Relaxed structures from a DFT study of an ordered monolayer of the carboxylic acid C13H26O2 (R-COOH → RCOO* + ½ H2, R = dodecyl) on bare Ag(111)

They can include metastable forms, forms that only their symmetry keeps from distorting, and reference structures, such as a clean host or a free molecule. Many lattices were held, and may come from another functional. Learned potentials proposed many of the starting structures, and made any amorphous part.

A slab (28 Ag atoms), relaxed in rev-vdW-DF2 with the first 14 atoms held:
28
Lattice="-5.7651 -4.9927 0 1.4413 -7.4891 0 0 0 42" pbc="T T F"
Ag -4.324 -10.818 1
Ag -2.883 -8.321 1
Ag 0 -8.321 1
Ag -4.324 -5.825 1
Ag -1.441 -5.825 1
Ag -2.883 -3.328 1
Ag 0 -3.328 1
Ag -4.324 -9.153 3.354
Ag -1.441 -9.153 3.354
Ag -2.883 -6.657 3.354
Ag 0 -6.657 3.354
Ag -4.324 -4.161 3.354
Ag -1.441 -4.161 3.354
Ag 0 -1.664 3.354
Ag -2.903 -9.977 5.713
Ag -4.345 -7.481 5.714
Ag -1.462 -7.481 5.714
Ag 1.421 -7.479 5.714
Ag -2.903 -4.984 5.714
Ag -0.02 -4.985 5.714
Ag -1.46 -2.487 5.714
Ag -4.355 -10.809 8.087
Ag -2.915 -8.313 8.086
Ag -0.032 -8.313 8.087
Ag -4.355 -5.818 8.086
Ag -1.472 -5.817 8.087
Ag -2.914 -3.321 8.087
Ag -0.031 -3.321 8.087
